Relaxed structures from a DFT study of these cases:
- solid Ga(C7H9O2)3 (C7H9O2 has SMILES CC(=O)C1=C([O-])CCC1); molecular crystal, 4 formula units per primitive cell, hypothetical packing copied from the Al analogue
- gaseous Ga(C7H9O2)3 (C7H9O2 has SMILES CC(=O)C1=C([O-])CCC1); 4 formula units per primitive cell, hypothetical packing copied from the Al analogue

They can include metastable forms, forms that only their symmetry keeps from distorting, and reference structures, such as a clean host or a free molecule. Many lattices were held, and may come from another functional.

The crystal (Ga(C7H9O2)3), relaxed in rev-vdW-DF2 with the lattice free:
{"group": "P2_1/c", "cell": {"a": 8.19, "b": 15.536, "c": 14.956, "beta": 92.96}, "sites": [["C", "4e", 0.0132, 0.6551, 0.557], ["C", "4e", 0.0621, 0.6442, 0.3227], ["C", "4e", 0.1034, 0.1617, 0.1644], ["C", "4e", 0.1159, 0.6503, 0.6429], ["C", "4e", 0.1166, 0.5526, 0.3126], ["C", "4e", 0.1272, 0.096, 0.4168], ["C", "4e", 0.1608, 0.2412, 0.134], ["C", "4e", 0.1608, 0.0009, 0.4235], ["C", "4e", 0.2385, 0.0951, 0.1627], ["C", "4e", 0.2466, 0.5328, 0.9995], ["C", "4e", 0.2782, 0.621, 0.0132], ["C", "4e", 0.2845, 0.6355, 0.6396], ["C", "4e", 0.3122, 0.0186, 0.5796], ["C", "4e", 0.3368, 0.2336, 0.1097], ["C", "4e", 0.3629, 0.6356, 0.1042], ["C", "4e", 0.3744, 0.62, 0.5551], ["C", "4e", 0.3944, 0.1506, 0.1572], ["C", "4e", 0.3957, 0.6392, 0.7142], ["C", "4e", 0.426, 0.5457, 0.1314], ["C", "4e", 0.4311, 0.13, 0.8157], ["C", "4e", 0.4559, 0.0882, 0.9086], ["Ga", "4e", 0.143, 0.6713, 0.8384], ["H", "4e", 0.0156, 0.5933, 0.5206], ["H", "4e", 0.0198, 0.108, 0.3713], ["H", "4e", 0.0465, 0.5191, 0.2581], ["H", "4e", 0.0638, 0.7041, 0.5128], ["H", "4e", 0.0945, 0.5164, 0.3745], ["H", "4e", 0.1099, 0.125, 0.4827], ["H", "4e", 0.1135, 0.1713, 0.929], ["H", "4e", 0.2122, 0.0413, 0.6205], ["H", "4e", 0.2221, 0.053, 0.1029], ["H", "4e", 0.2325, 0.1285, 0.3877], ["H", "4e", 0.2432, 0.0517, 0.2212], ["H", "4e", 0.2477, 0.5508, 0.3011], ["H", "4e", 0.2728, 0.6609, 0.1504], ["H", "4e", 0.3132, 0.5719, 0.5104], ["H", "4e", 0.3385, 0.2278, 0.0358], ["H", "4e", 0.3511, 0.0944, 0.7673], ["H", "4e", 0.3576, 0.103, 0.9536], ["H", "4e", 0.3774, 0.1955, 0.82], ["H", "4e", 0.3804, 0.0765, 0.5607], ["H", "4e", 0.3832, 0.6796, 0.5152], ["H", "4e", 0.4103, 0.2094, 0.6287], ["H", "4e", 0.4306, 0.5352, 0.2042], ["H", "4e", 0.4426, 0.167, 0.2254], ["H", "4e", 0.449, 0.0371, 0.3905], ["H", "4e", 0.4588, 0.6852, 0.1007], ["H", "4e", 0.4592, 0.0176, 0.9006], ["H", "4e", 0.4939, 0.1185, 0.1236], ["O", "4e", 0.0406, 0.6618, 0.7157], ["O", "4e", 0.0806, 0.1884, 0.6207], ["O", "4e", 0.1098, 0.5452, 0.8555], ["O", "4e", 0.1751, 0.7023, 0.3223], ["O", "4e", 0.2411, 0.685, 0.9614], ["O", "4e", 0.3665, 0.6514, 0.7969]]}

A free molecule (21 C, 1 Ga, 27 H and 6 O atoms), relaxed in rev-vdW-DF2:
55
pbc="F F F"
H -3.533 -2.457 -0.555
H -4.746 -1.262 0.02
H -4.008 -2.383 1.174
H 3.896 2.186 0.522
H 3.447 3.716 -0.307
H 4.209 2.412 -1.23
H 1.418 -3.944 -2.43
H 3.03 -3.276 -2.129
H 1.882 -2.392 -3.197
H -2.852 3.092 2.198
H -1.71 2.548 3.444
H -1.079 3.674 -2.931
H -0.988 2.263 -4.004
H 0.746 -2.909 3.345
H 2.447 -2.539 3.007
H -4.528 -0.487 2.742
H -4.926 0.888 1.699
H 2.906 3.534 -3.073
H 1.763 4.62 -2.267
H 1.923 -4.93 -0.145
H 3.318 -4.03 0.471
H -4.449 2.072 3.769
H -3.252 0.853 4.257
H 0.697 4.453 -4.447
H 1.289 2.792 -4.671
H 2.48 -4.96 2.556
H 0.804 -4.913 1.968
O -1.632 -0.963 -0.185
O 1.745 1.108 0.08
O 0.865 -1.119 -1.371
O -0.77 1.404 1.223
O -0.61 1.208 -1.58
O 0.6 -0.984 1.498
C -2.697 -0.803 0.52
C 2.151 2.038 -0.712
C 1.428 -2.245 -1.108
C -1.929 1.225 1.736
C 0.12 2.096 -2.143
C 1.156 -2.128 1.36
C -2.869 0.209 1.477
C 1.42 2.52 -1.808
C 1.554 -2.786 0.181
C -3.809 -1.787 0.268
C 3.506 2.62 -0.406
C 1.975 -3.002 -2.29
C -2.488 2.203 2.748
C -0.399 2.893 -3.321
C 1.523 -2.962 2.569
C -4.116 0.437 2.306
C 1.858 3.626 -2.747
C 2.214 -4.106 0.525
C -3.642 1.424 3.399
C 0.874 3.497 -3.933
C 1.758 -4.362 1.982
Ga 0.032 0.118 -0.055

A free molecule (21 C, 1 Ga, 27 H and 6 O atoms), relaxed in rev-vdW-DF2:
55
pbc="F F F"
H -3.482 -2.467 -0.568
H -4.713 -1.333 0.089
H -3.888 -2.458 1.179
H 3.888 2.261 0.528
H 3.455 3.771 -0.346
H 4.227 2.443 -1.225
H 1.381 -3.899 -2.424
H 3.01 -3.3 -2.076
H 1.928 -2.364 -3.168
H -2.913 3.054 2.235
H -1.716 2.551 3.445
H -1.029 3.679 -3.03
H -0.936 2.24 -4.065
H 0.646 -2.843 3.352
H 2.365 -2.537 3.034
H -4.432 -0.591 2.807
H -4.914 0.773 1.785
H 2.957 3.51 -3.122
H 1.811 4.625 -2.359
H 1.798 -4.912 -0.12
H 3.216 -4.062 0.517
H -4.423 1.965 3.846
H -3.165 0.792 4.292
H 0.769 4.406 -4.546
H 1.353 2.737 -4.72
H 2.312 -4.958 2.589
H 0.647 -4.85 1.976
O -1.612 -0.929 -0.215
O 1.739 1.18 0.083
O 0.901 -1.066 -1.366
O -0.796 1.452 1.193
O -0.591 1.244 -1.612
O 0.592 -0.919 1.498
C -2.662 -0.814 0.521
C 2.161 2.086 -0.728
C 1.423 -2.21 -1.092
C -1.932 1.226 1.737
C 0.151 2.113 -2.188
C 1.11 -2.082 1.37
C -2.84 0.177 1.498
C 1.448 2.54 -1.849
C 1.503 -2.756 0.198
C -3.749 -1.83 0.283
C 3.513 2.673 -0.417
C 1.972 -2.982 -2.264
C -2.5 2.178 2.769
C -0.35 2.883 -3.392
C 1.431 -2.926 2.585
C -4.07 0.352 2.365
C 1.905 3.617 -2.811
C 2.109 -4.098 0.554
C -3.602 1.351 3.449
C 0.934 3.464 -4.005
C 1.622 -4.335 2.003
Ga 0.038 0.173 -0.07
